Relaxed surfaces of GaTaO4 (C2/m)

Miller indices refer to the conventional cell with roughly a = 12.6 Å, b = 3.8 Å, c = 6.7 Å, beta = 107.7°. A slab's termination, or an adsorbate's site, needn't be the most stable one. Unless it was free, the lattice is the bulk crystal's, which may come from another functional.

A (001) slab (4 Ga, 16 O and 4 Ta atoms), relaxed in r2SCAN:
24
Lattice="3.8028 0 0 -1.9014 6.244 0 0 0 25.7994" pbc="T T F"
O 0 0.088 7.414
O 0 3.91 7.536
O 1.901 2.292 7.685
Ga 1.901 4.486 7.817
Ta 0 1.845 8.04
O 1.901 4.536 9.679
O 0 1.708 9.834
Ta 1.901 4.383 11.476
O 0 3.922 11.649
Ga 0 1.82 11.713
O 1.901 2.292 11.978
O 1.901 6.187 12.064
O 1.901 4.275 13.735
O 0 1.926 13.822
O 1.901 0.296 14.15
Ga 1.901 2.398 14.086
Ta 1.901 6.079 14.324
O 1.901 2.51 15.966
O 1.901 5.927 16.12
Ta 1.901 2.373 17.76
Ga 1.901 5.976 17.982
O 0 1.926 18.114
O 1.901 0.308 18.263
O 1.901 4.13 18.385

A (40-1) slab (8 Ga, 32 O and 8 Ta atoms), relaxed in r2SCAN:
48
Lattice="3.8028 0 0 1.9014 12.7498 0 0 0 26.2888" pbc="T T F"
O 3.803 2.392 7.435
O 1.901 4.442 7.396
Ta 3.803 4.466 7.928
O 3.803 6.308 8.243
O 1.901 8.663 8.187
O 1.901 12.332 8.393
Ga 3.803 8.111 8.645
Ga 1.901 10.495 8.677
Ta 3.803 1.357 8.938
O 3.803 10.241 8.993
O 1.901 1.428 9.489
O 3.803 3.718 9.611
O 3.803 8.123 10.562
O 1.901 10.259 10.674
O 3.803 1.56 11.137
Ta 3.803 10.327 11.141
Ga 3.803 3.607 11.497
O 3.803 12.093 11.513
Ga 1.901 1.22 11.563
O 3.803 5.467 11.764
O 1.901 3.273 11.911
Ta 3.803 7.209 12.23
O 1.901 7.314 12.706
O 3.803 9.408 12.782
O 1.901 1.194 13.507
O 3.803 3.289 13.583
Ta 1.901 3.394 14.058
O 3.803 7.33 14.378
O 1.901 5.135 14.525
Ga 3.803 9.383 14.725
Ga 1.901 6.995 14.792
O 3.803 11.259 14.776
Ta 1.901 0.276 15.147
O 1.901 9.043 15.151
O 3.803 0.343 15.615
O 1.901 2.479 15.727
O 1.901 6.884 16.677
O 3.803 9.174 16.8
O 1.901 0.361 17.295
Ta 1.901 9.246 17.351
Ga 3.803 0.108 17.611
Ga 1.901 2.491 17.644
O 1.901 11.02 17.896
O 1.901 4.295 18.046
O 3.803 1.94 18.102
Ta 1.901 6.136 18.36
O 3.803 6.161 18.893
O 1.901 8.21 18.854

A (110) slab (6 Ga, 24 O and 6 Ta atoms), relaxed in r2SCAN with the first 12 atoms held:
36
Lattice="6.5271 0 0 -1.938 6.3076 0 0 0 24.7746" pbc="T T F"
O -0.278 4.206 11.072
O 1.647 1.981 11.452
Ga 1.742 4.06 11.676
O 1.861 5.917 11.887
Ta 3.645 1.407 12.009
O 3.539 3.666 12.189
O 5.362 1.961 12.586
Ta -1.271 4.219 12.766
O -1.425 6.017 12.888
Ga 0.632 1.566 13.098
O 0.727 3.646 13.323
O 2.652 1.421 13.703
O 0.946 4.656 7.546
O 4.883 0.122 7.925
O 2.789 2.441 7.882
Ga 2.738 4.517 8.128
O 4.616 4.093 8.308
Ta 4.58 1.864 8.416
O -0.144 2.426 8.85
Ta -0.156 4.623 9.039
O 1.572 0.124 9.285
Ga 1.587 1.964 9.427
O 1.845 4.009 9.762
O 3.939 1.7 10.108
O 4.962 3.926 14.666
O 0.529 1.618 15.013
Ga 0.787 3.662 15.348
O 0.801 5.503 15.489
Ta 2.529 1.004 15.736
O 2.517 3.2 15.924
Ta 4.321 3.763 16.359
O 4.285 1.534 16.467
Ga 6.163 1.11 16.647
O -0.416 3.186 16.893
O 4.017 5.505 16.85
O 1.427 0.971 17.228

A (010) slab (12 Ga, 48 O and 12 Ta atoms), relaxed in r2SCAN:
72
Lattice="6.5987 0 0 -2.7646 11.8849 0 0 0 24.4069" pbc="T T F"
O 4.296 0.7 7.126
O -0.462 11.185 7.126
O 0.474 1.585 7.186
O 3.36 10.3 7.186
O -0.695 4.053 7.398
O 4.529 7.832 7.398
Ga 5.322 2.271 7.546
Ga -1.488 9.614 7.546
Ta 2.218 1.23 7.628
O 3.247 2.874 7.633
O 0.587 9.011 7.633
Ta 1.616 10.655 7.628
Ta -0.35 4.624 9.138
Ta 4.184 7.261 9.138
O 4.145 5.309 9.228
O -0.311 6.576 9.228
O 1.43 4.234 9.301
O 2.404 7.651 9.301
O 2.23 1.118 9.436
O 5.227 2.723 9.393
Ga 3.191 3.732 9.353
Ga 0.643 8.153 9.353
O -1.393 9.162 9.393
O 1.605 10.767 9.436
O -0.628 4.26 11.134
O 4.462 7.625 11.134
O 3.285 2.992 11.154
O 0.549 8.893 11.154
Ga 5.299 2.329 11.27
Ga -1.465 9.556 11.27
Ta 2.171 1.202 11.447
O 0.415 1.617 11.438
O 3.419 10.268 11.438
Ta 1.663 10.683 11.447
O 4.371 0.685 11.497
O -0.537 11.2 11.497
O 4.144 5.258 12.91
O -0.31 6.627 12.91
O 1.502 4.326 12.969
Ta -0.254 4.74 12.96
Ta 4.088 7.145 12.96
O 2.332 7.559 12.969
Ga 3.217 3.613 13.137
Ga 0.617 8.272 13.137
O 2.545 1.682 13.272
O 5.231 2.95 13.253
O -1.397 8.935 13.253
O 1.289 10.203 13.272
O 3.289 3.219 15.014
O -0.313 4.824 14.971
O 4.147 7.061 14.971
O 0.545 8.666 15.014
O 0.487 1.708 15.105
Ga 5.324 2.211 15.054
Ga -1.49 9.674 15.054
O 3.347 10.177 15.105
O 4.371 0.634 15.179
O -0.537 11.251 15.179
Ta 2.267 1.318 15.269
Ta 1.567 10.567 15.269
O 5.269 3.069 16.774
Ta -0.301 4.712 16.779
Ta 4.135 7.173 16.779
O -1.435 8.816 16.774
Ga 3.194 3.671 16.861
Ga 0.64 8.214 16.861
O 2.612 1.889 17.009
O 1.222 9.996 17.009
O 1.443 4.358 17.221
O 2.391 7.527 17.221
O 4.22 5.242 17.281
O -0.386 6.643 17.281

A (11-1) slab (8 Ga, 32 O and 8 Ta atoms), relaxed in r2SCAN:
48
Lattice="6.5271 0 0 -3.0458 6.9804 0 0 0 27.255" pbc="T T F"
O 3.276 1.672 6.961
O 0.104 1.777 7.14
Ta 4.934 1.19 7.715
Ga 1.726 1.711 7.994
O 1.957 6.373 8.059
O -0.15 4.637 8.643
O 1.714 0.186 9.006
Ga 1.674 4.89 9.14
O 4.68 2.016 9.307
O 2.004 2.959 9.423
O 3.551 4.846 9.703
Ta -1.213 5.551 9.863
Ta 3.632 2.897 10.742
O 0.778 5.38 10.816
O -1.258 3.763 11.21
O 3.697 1.312 11.621
O -1.398 6.417 11.717
Ga 0.509 3.631 11.843
O 2.502 3.733 12.174
Ga 0.653 6.59 12.328
O 0.456 1.868 12.357
O 2.431 6.485 13.027
Ta 0.696 0.255 13.169
O 0.521 4.697 13.368
O 2.683 0.068 13.887
Ta 2.508 4.51 14.086
O -2.273 5.26 14.228
O 2.748 2.897 14.898
Ga -0.495 5.156 14.927
O 0.702 1.032 15.081
Ga 2.694 1.134 15.412
O 1.556 5.328 15.538
O -0.494 3.453 15.634
O 4.461 1.002 16.045
O -0.62 6.365 16.439
Ta -0.428 1.868 16.513
Ta 1.371 6.195 17.391
O 3.134 6.899 17.552
O 1.2 1.806 17.832
O 5.051 2.749 17.948
Ga -1.516 6.856 18.115
O 1.49 4.579 18.249
O 3.354 0.128 18.612
O -1.799 5.372 19.196
Ga 1.477 3.054 19.261
Ta 4.797 3.575 19.54
O 3.1 2.988 20.115
O -0.072 3.092 20.294

A (111) slab (8 Ga, 32 O and 8 Ta atoms), relaxed in r2SCAN with the first 18 atoms held:
48
Lattice="6.5271 0 0 -0.8303 7.5706 0 0 0 27.9489" pbc="T T F"
Ta -0.164 3.823 11.962
O 2.969 5.734 12.002
O 1.835 3.053 12.177
O 1.647 0.455 12.755
O -0.317 5.344 12.929
Ta 2.815 7.255 12.969
O -0.278 2.59 13.485
O 4.531 7.465 13.741
Ga 1.742 2.173 13.947
Ga -0.199 6.873 14.002
O 3.539 1.582 14.208
O 1.821 6.457 14.464
Ta 5.256 1.791 14.979
O 1.861 3.703 15.02
O 0.727 1.021 15.194
O -0.291 5.994 15.772
O 5.102 3.312 15.947
Ta 1.707 5.223 15.987
O 2.109 6.481 7.474
O 5.68 5.848 8.164
Ga 3.883 6.371 8.243
O 4.877 0.61 8.691
Ta 0.936 5.988 8.871
O 2.906 5.277 9.354
O 2.796 2.501 9.827
O 0.84 7.472 9.897
Ta 4.598 1.797 10.047
O 0.756 4.633 10.402
O -0.112 2.009 10.69
Ga 2.783 4.236 10.867
Ga 1.624 1.402 10.957
O 4.649 3.665 11.115
O 3.956 0.798 11.427
O 4.944 0.677 16.522
O 3.421 5.382 16.834
Ga 0.749 0.074 16.992
Ga 5.287 4.81 17.082
O 1.656 7.037 17.259
O 0.787 4.413 17.547
Ta 3.473 7.249 17.902
O 0.703 1.574 18.052
O 5.274 6.545 18.122
O 5.165 3.769 18.595
Ta 0.607 3.058 19.078
O 4.023 0.866 19.258
Ga 4.187 2.676 19.706
O 2.391 3.198 19.784
O 5.961 2.565 20.475

A (221) slab (14 Ga, 56 O and 14 Ta atoms), relaxed in r2SCAN with the first 38 atoms held:
84
Lattice="6.5271 0 0 -2.7683 13.4524 0 0 0 28.5718" pbc="T T F"
O 4.531 8.237 11.7
O 2.709 9.987 11.777
Ga -0.199 7.72 12.088
O 1.03 12.236 12.092
O 1.647 1.185 12.312
O -0.278 3.429 12.545
Ta -2.102 10.364 12.482
O 1.821 7.417 12.631
Ta 3.645 0.482 12.694
O -0.103 9.662 12.864
Ga 1.742 3.127 13.088
O -2.256 12.063 13.083
O 5.362 0.86 13.398
O 3.539 2.609 13.475
Ga 0.632 0.342 13.786
O 1.861 4.858 13.791
O -0.291 7.26 14.01
Ta 5.256 2.987 14.18
O 4.311 9.504 14.243
O 2.652 0.04 14.329
Ta 1.707 6.557 14.392
O 0.727 2.284 14.562
O 5.102 4.685 14.781
Ga -0.196 9.202 14.786
O 3.424 6.935 15.097
O 1.601 8.684 15.173
Ga -1.306 6.417 15.484
O -0.077 10.933 15.489
O -2.229 13.334 15.708
O 5.141 2.126 15.941
Ta 3.318 9.061 15.878
O 0.714 6.114 16.027
Ta -0.231 12.632 16.09
O -1.211 8.359 16.26
Ga 0.634 1.824 16.484
O 3.164 10.76 16.48
O 1.485 13.009 16.795
O 2.431 1.306 16.872
O 0.164 11.987 7.532
O 4.834 0.502 8.324
O 3.732 11.566 8.343
Ga 1.933 12.079 8.314
O 2.787 2.664 8.995
Ta -1.008 11.832 9.006
O 0.955 4.82 9.254
Ta 4.575 1.968 9.377
O 1.679 0.072 9.648
O 0.966 11.253 9.643
O 4.646 4.088 9.825
Ga 2.743 4.522 9.77
O -0.132 2.306 9.952
O 2.986 6.363 10.169
Ga 1.615 1.758 10.368
O 0.941 8.595 10.62
Ta -0.131 4.37 10.683
O -1.204 10.8 10.762
O 3.926 1.303 10.946
Ta 2.712 7.92 11.091
O 1.863 3.595 11.234
Ga 0.859 10.497 11.323
O -0.322 6.012 11.44
O 0.757 3.532 17.132
Ga 3.335 12.498 17.249
O 5.099 5.948 17.338
Ta 4.251 1.623 17.481
O 3.037 8.241 17.626
O -1.129 12.196 17.81
Ta 0.567 5.174 17.889
O 6.021 0.948 17.952
Ga -1.179 7.786 18.204
O 3.976 3.181 18.403
O 0.567 7.237 18.619
O 2.316 5.456 18.747
Ga 4.22 5.021 18.802
O -1.244 9.472 18.923
O 3.228 11.743 18.929
Ta 2.388 7.575 19.195
O -0.52 4.724 19.318
O 4.175 6.879 19.577
Ta -1.325 11.164 19.566
O 2.129 9.042 20.248
O 0.462 11.43 20.228
Ga 2.261 10.917 20.258
O 4.03 11.009 21.04

A (221) slab (14 Ga, 56 O and 14 Ta atoms), relaxed in r2SCAN with the first 32 atoms held:
84
Lattice="6.5271 0 0 -2.7683 13.4524 0 0 0 27.7785" pbc="T T F"
O -0.103 9.662 11.618
Ga 1.742 3.127 11.842
O -2.256 12.063 11.837
O 5.362 0.86 12.153
O 3.539 2.609 12.229
Ga 0.632 0.342 12.54
O 1.861 4.858 12.545
O -0.291 7.26 12.764
Ta 5.256 2.987 12.934
O 4.311 9.504 12.997
O 2.652 0.04 13.083
Ta 1.707 6.557 13.146
O 0.727 2.284 13.316
O 5.102 4.685 13.536
Ga -0.196 9.202 13.54
O 3.424 6.935 13.851
O 1.601 8.684 13.928
Ga -1.306 6.417 14.238
O -0.077 10.933 14.243
O -2.229 13.334 14.462
Ta 3.318 9.061 14.632
O 5.141 2.126 14.695
O 0.714 6.114 14.781
Ta -0.231 12.632 14.844
O -1.211 8.359 15.015
Ga 0.634 1.824 15.238
O 3.164 10.76 15.234
O 1.485 13.009 15.549
O 2.431 1.306 15.626
O 0.753 3.555 15.941
Ga 3.283 12.491 15.937
O 5.128 5.957 16.161
O 4.849 1.077 6.706
O 2.724 2.684 7.841
O 0.932 4.831 8.028
Ta 4.614 2.001 8.137
Ga 2.738 4.589 8.498
O 4.651 4.108 8.558
O -0.088 2.243 8.827
O 2.99 6.439 8.785
Ga 1.7 1.965 9.228
O 0.863 8.616 9.43
Ta -0.158 4.412 9.461
O 3.79 1.018 9.573
O -0.933 10.897 9.664
Ta 2.674 7.945 9.791
O 1.875 3.739 10.049
O -0.376 6.063 10.192
O 2.751 10.071 10.162
Ga 0.844 10.476 10.185
O 4.469 8.34 10.385
Ga -0.327 7.78 10.83
O 1.681 1.179 10.976
O 1.159 12.151 10.969
Ta -2.045 10.421 11.083
O -0.309 3.455 11.279
Ta 3.672 0.417 11.444
O 2.006 7.329 11.374
Ta 4.121 1.749 16.334
O 3.018 8.289 16.405
O -1.194 12.163 16.5
Ta 0.542 5.198 16.696
O 6.112 0.987 16.802
O 3.866 3.467 16.81
Ga -1.175 7.838 16.949
O 0.555 7.278 17.393
Ga 4.181 5.142 17.593
O 2.274 5.548 17.617
O -1.126 9.555 17.587
O 3.15 11.88 17.73
Ta 2.35 7.673 17.987
O -0.57 4.722 18.114
O 4.003 1.148 18.206
O 4.161 7.002 18.348
Ta -1.345 11.206 18.318
Ga 6.093 0.201 18.551
O 2.034 9.179 18.994
O -1.415 13.375 18.951
O 0.374 11.511 19.22
Ga 2.286 11.03 19.281
Ta 3.178 0.165 19.641
O 4.093 10.788 19.751
O 2.3 12.935 19.938
O 2.944 1.089 21.073
